Relaxed structures from a DFT study of Y on Ca's site in CaF2 (Fm-3m)

They can include metastable forms and reference structures, such as a clean host or a free molecule. Learned potentials proposed many of the starting structures, and made any amorphous part.

A periodic cell (Ca39F80Y, charge +1), relaxed in HSE06:
120
Lattice="-5.4676 8.2014 8.2014 -8.2014 8.2014 -5.4676 -8.2014 -5.4676 8.2014" pbc="T T T"
F -6.886 6.889 -4.149
Ca -8.202 5.438 -2.704
F -6.836 4.098 -1.364
F -4.106 4.104 -1.365
F -9.573 6.833 -1.399
F -6.834 6.833 -1.391
F -9.572 9.573 -1.4
Y 0 0 0
Ca -8.202 2.728 0.006
Ca -2.764 2.761 0
Ca -10.937 5.469 -0.001
Ca -5.475 5.468 0.01
Ca -8.201 8.204 -0.006
Ca -10.936 10.938 -0.002
F -1.317 1.314 1.314
F -9.57 6.839 1.348
F -9.566 9.572 1.347
F -6.825 1.363 1.363
F -4.073 1.367 1.367
F -12.336 4.109 1.366
F -9.588 4.1 1.368
F -6.844 4.101 1.368
F -4.106 4.101 1.366
F -12.303 6.846 1.366
F -6.839 6.838 1.368
F -12.305 9.588 1.363
F -12.299 12.335 1.362
Ca -8.202 0.006 2.728
Ca -10.946 2.736 2.736
Ca -5.478 2.731 2.731
Ca -13.641 5.503 2.736
Ca -8.214 5.464 2.725
Ca -10.936 8.214 2.721
Ca -13.67 10.942 2.732
Ca -2.764 0 2.762
F -14.984 15.084 4.047
F -6.836 -1.364 4.098
F -4.106 -1.365 4.104
F -12.336 1.366 4.11
F -9.588 1.368 4.1
F -6.844 1.368 4.101
F -4.106 1.366 4.101
F -15.089 4.052 4.053
F -12.336 4.108 4.108
F -9.586 4.101 4.101
F -6.844 4.097 4.098
F -4.104 4.096 4.096
F -15.031 6.812 4.106
F -12.298 6.846 4.098
F -9.573 6.838 4.09
F -6.84 6.829 4.124
F -15.032 9.568 4.098
F -12.301 9.587 4.097
F -9.568 9.57 4.089
F -15.037 12.326 4.103
F -12.298 12.335 4.103
Ca -8.202 -2.704 5.438
Ca -5.473 5.437 5.437
Ca -8.23 8.2 5.433
Ca -10.937 -0.001 5.469
Ca -5.475 0.01 5.468
Ca -13.641 2.736 5.503
Ca -8.214 2.725 5.464
Ca -16.398 5.499 5.499
Ca -10.935 5.468 5.468
Ca -13.657 8.21 5.472
Ca -16.396 10.926 5.467
Ca -10.934 10.937 5.466
F -9.573 -1.399 6.833
F -6.834 -1.391 6.833
F -9.57 1.348 6.839
F -12.303 1.366 6.846
F -6.839 1.368 6.838
F -15.031 4.106 6.812
F -12.298 4.098 6.846
F -9.573 4.09 6.838
F -6.84 4.124 6.83
F -17.767 6.84 6.84
F -15.027 6.838 6.838
F -12.285 6.834 6.834
F -9.535 6.827 6.828
F -17.765 9.569 6.835
F -15.027 9.568 6.835
F -12.283 9.568 6.835
F -9.535 9.57 6.826
F -17.765 12.301 6.831
F -15.035 12.3 6.837
F -6.886 -4.149 6.889
F -6.782 6.883 6.883
Ca -8.201 -0.006 8.204
Ca -10.936 2.721 8.215
Ca -8.23 5.433 8.2
Ca -13.657 5.472 8.21
Ca -16.393 8.205 8.205
Ca -10.925 8.2 8.2
Ca -19.107 10.936 8.174
F -9.572 -1.4 9.574
F -9.566 1.347 9.572
F -12.305 1.363 9.588
F -15.032 4.098 9.568
F -12.301 4.097 9.587
F -9.568 4.089 9.57
F -17.765 6.835 9.569
F -15.027 6.835 9.568
F -12.283 6.835 9.568
F -9.535 6.826 9.57
F -20.554 9.621 9.621
F -17.798 9.568 9.569
F -15.046 9.572 9.572
Ca -10.936 -0.002 10.938
Ca -13.67 2.732 10.942
Ca -16.396 5.467 10.926
Ca -10.934 5.466 10.937
Ca -19.107 8.174 10.936
F -12.299 1.362 12.335
F -15.037 4.103 12.326
F -12.298 4.103 12.335
F -17.765 6.831 12.301
F -15.035 6.837 12.3
F -14.984 4.047 15.084

A periodic cell (Ca39F80Y, charge +1), relaxed in DD-r2SCAN (45.6% exact exchange):
120
Lattice="-5.4035 8.1053 8.1053 -8.1053 8.1053 -5.4035 -8.1053 -5.4035 8.1053" pbc="T T T"
F -6.802 6.805 -4.097
Ca -8.105 5.376 -2.673
F -9.46 6.754 -1.381
F -6.754 6.754 -1.374
F -9.459 9.461 -1.382
F -6.755 4.051 -1.348
F -4.058 4.057 -1.35
Y 0 0.001 0
Ca -8.105 2.697 0.006
Ca -2.73 2.729 0
Ca -10.808 5.405 -0.001
Ca -5.41 5.405 0.009
Ca -8.104 8.108 -0.005
Ca -10.807 10.81 -0.002
F -6.745 1.348 1.347
F -1.304 1.303 1.303
F -12.19 4.061 1.35
F -12.159 6.766 1.349
F -9.458 6.759 1.334
F -12.161 9.475 1.348
F -9.453 9.46 1.333
F -12.156 12.19 1.347
F -4.026 1.352 1.351
F -9.474 4.053 1.352
F -6.763 4.053 1.352
F -4.058 4.054 1.351
F -6.758 6.758 1.352
Ca -8.105 0.007 2.696
Ca -2.73 0 2.729
Ca -10.817 2.704 2.704
Ca -5.413 2.7 2.699
Ca -13.482 5.437 2.703
Ca -8.117 5.4 2.694
Ca -10.807 8.118 2.69
Ca -13.51 10.813 2.7
F -14.908 4.009 4.008
F -6.763 4.05 4.049
F -4.056 4.048 4.048
F -9.461 6.758 4.043
F -14.856 9.456 4.05
F -12.157 9.474 4.049
F -9.456 9.459 4.042
F -14.812 14.905 4.003
F -6.755 -1.347 4.05
F -4.058 -1.349 4.056
F -12.19 1.35 4.06
F -9.474 1.352 4.052
F -6.763 1.352 4.053
F -4.058 1.352 4.053
F -12.19 4.059 4.059
F -9.472 4.054 4.053
F -14.855 6.733 4.057
F -12.153 6.765 4.05
F -6.759 6.75 4.075
F -14.86 12.182 4.054
F -12.155 12.189 4.054
Ca -8.105 -2.672 5.375
Ca -10.808 0 5.405
Ca -5.41 0.01 5.404
Ca -13.482 2.704 5.437
Ca -8.117 2.695 5.4
Ca -16.206 5.434 5.434
Ca -10.807 5.404 5.404
Ca -5.408 5.374 5.374
Ca -13.497 8.114 5.408
Ca -8.133 8.105 5.371
Ca -16.204 10.799 5.403
Ca -10.806 10.809 5.403
F -14.855 4.058 6.733
F -6.759 4.075 6.75
F -9.424 6.749 6.749
F -9.425 9.458 6.747
F -6.802 -4.096 6.804
F -9.46 -1.381 6.753
F -6.754 -1.373 6.753
F -12.159 1.35 6.765
F -9.458 1.334 6.759
F -6.758 1.353 6.758
F -9.461 4.043 6.757
F -12.153 4.051 6.765
F -17.559 6.76 6.76
F -14.851 6.759 6.758
F -12.142 6.755 6.754
F -6.706 6.8 6.799
F -17.557 9.457 6.754
F -14.852 9.456 6.755
F -12.14 9.456 6.755
F -17.556 12.158 6.751
F -14.859 12.156 6.757
Ca -8.104 -0.005 8.107
Ca -10.807 2.69 8.118
Ca -13.497 5.408 8.113
Ca -8.133 5.371 8.104
Ca -16.201 8.109 8.108
Ca -10.797 8.104 8.104
Ca -18.884 10.808 8.079
F -9.459 -1.381 9.461
F -12.161 1.348 9.475
F -9.453 1.333 9.46
F -12.157 4.049 9.474
F -9.456 4.043 9.458
F -14.856 4.05 9.455
F -9.425 6.748 9.458
F -17.557 6.755 9.456
F -14.852 6.755 9.456
F -12.14 6.756 9.456
F -20.31 9.505 9.505
F -17.589 9.457 9.456
F -14.87 9.461 9.46
Ca -10.807 -0.002 10.81
Ca -13.51 2.701 10.813
Ca -16.204 5.404 10.798
Ca -10.806 5.403 10.808
Ca -18.884 8.079 10.808
F -12.156 1.347 12.189
F -14.86 4.055 12.181
F -12.155 4.055 12.189
F -17.556 6.752 12.157
F -14.859 6.758 12.155
F -14.812 4.004 14.904

A periodic cell (Ca39F80Y, charge +1), relaxed in r2SCAN:
120
Lattice="-5.4383 8.1575 8.1575 -8.1575 8.1575 -5.4383 -8.1575 -5.4383 8.1575" pbc="T T T"
F -6.843 6.846 -4.121
Ca -8.158 5.409 -2.689
F -6.799 4.076 -1.356
F -4.085 4.083 -1.358
F -9.521 6.797 -1.389
F -6.798 6.797 -1.382
F -9.52 9.522 -1.39
Y 0 0.001 0
Ca -8.158 2.714 0.006
Ca -2.749 2.748 0
Ca -10.877 5.44 -0.001
Ca -5.445 5.44 0.01
Ca -8.156 8.16 -0.005
Ca -10.877 10.88 -0.002
F -1.315 1.314 1.314
F -9.519 6.803 1.343
F -9.514 9.521 1.342
F -6.788 1.356 1.356
F -4.053 1.36 1.36
F -12.267 4.087 1.358
F -9.535 4.079 1.36
F -6.806 4.079 1.361
F -4.084 4.08 1.36
F -12.237 6.81 1.358
F -6.802 6.802 1.361
F -12.239 9.536 1.356
F -12.233 12.267 1.355
Ca -8.158 0.007 2.713
Ca -2.749 0 2.747
Ca -10.886 2.722 2.721
Ca -5.448 2.717 2.716
Ca -8.17 5.435 2.711
Ca -13.567 5.474 2.721
Ca -10.877 8.171 2.707
Ca -13.597 10.883 2.717
F -15.002 4.037 4.036
F -14.91 14.998 4.031
F -6.799 -1.356 4.076
F -4.085 -1.358 4.083
F -12.267 1.359 4.087
F -9.535 1.361 4.078
F -6.806 1.361 4.079
F -4.084 1.36 4.079
F -12.267 4.086 4.085
F -9.533 4.08 4.079
F -6.807 4.076 4.075
F -4.082 4.074 4.073
F -14.951 6.777 4.084
F -12.231 6.809 4.076
F -9.523 6.801 4.068
F -6.803 6.793 4.1
F -14.951 9.517 4.076
F -12.235 9.535 4.075
F -9.517 9.52 4.068
F -14.956 12.259 4.081
F -12.233 12.267 4.081
Ca -8.158 -2.688 5.409
Ca -10.877 0 5.44
Ca -5.445 0.01 5.439
Ca -8.17 2.712 5.435
Ca -10.877 5.439 5.438
Ca -5.443 5.408 5.407
Ca -13.584 8.167 5.442
Ca -8.186 8.157 5.404
Ca -16.308 10.868 5.438
Ca -10.876 10.878 5.437
Ca -13.567 2.721 5.473
Ca -16.31 5.47 5.47
F -6.843 -4.12 6.846
F -9.521 -1.389 6.796
F -6.797 -1.381 6.796
F -9.519 1.343 6.802
F -12.237 1.358 6.809
F -6.802 1.361 6.801
F -14.951 4.085 6.777
F -12.231 4.077 6.809
F -9.523 4.069 6.801
F -6.803 4.101 6.793
F -17.672 6.804 6.804
F -14.947 6.802 6.802
F -12.221 6.798 6.798
F -9.486 6.792 6.792
F -6.752 6.841 6.841
F -17.669 9.518 6.798
F -14.947 9.517 6.798
F -12.218 9.517 6.799
F -9.486 9.519 6.79
F -17.669 12.236 6.794
F -14.955 12.234 6.801
Ca -19.005 10.878 8.13
Ca -8.156 -0.005 8.16
Ca -10.877 2.707 8.17
Ca -13.584 5.443 8.166
Ca -8.186 5.404 8.156
Ca -16.305 8.161 8.161
Ca -10.867 8.156 8.156
F -9.52 -1.389 9.522
F -9.514 1.342 9.521
F -12.239 1.357 9.535
F -14.951 4.076 9.516
F -12.235 4.075 9.534
F -9.517 4.068 9.519
F -17.669 6.798 9.517
F -14.947 6.799 9.516
F -12.218 6.799 9.517
F -9.486 6.791 9.519
F -17.701 9.518 9.517
F -14.965 9.522 9.521
F -20.438 9.564 9.563
Ca -10.877 -0.001 10.879
Ca -13.597 2.718 10.882
Ca -16.308 5.438 10.867
Ca -10.876 5.438 10.878
Ca -19.005 8.13 10.877
F -17.669 6.795 12.235
F -14.955 6.802 12.233
F -12.233 1.356 12.267
F -14.956 4.081 12.259
F -12.233 4.081 12.266
F -14.91 4.032 14.998
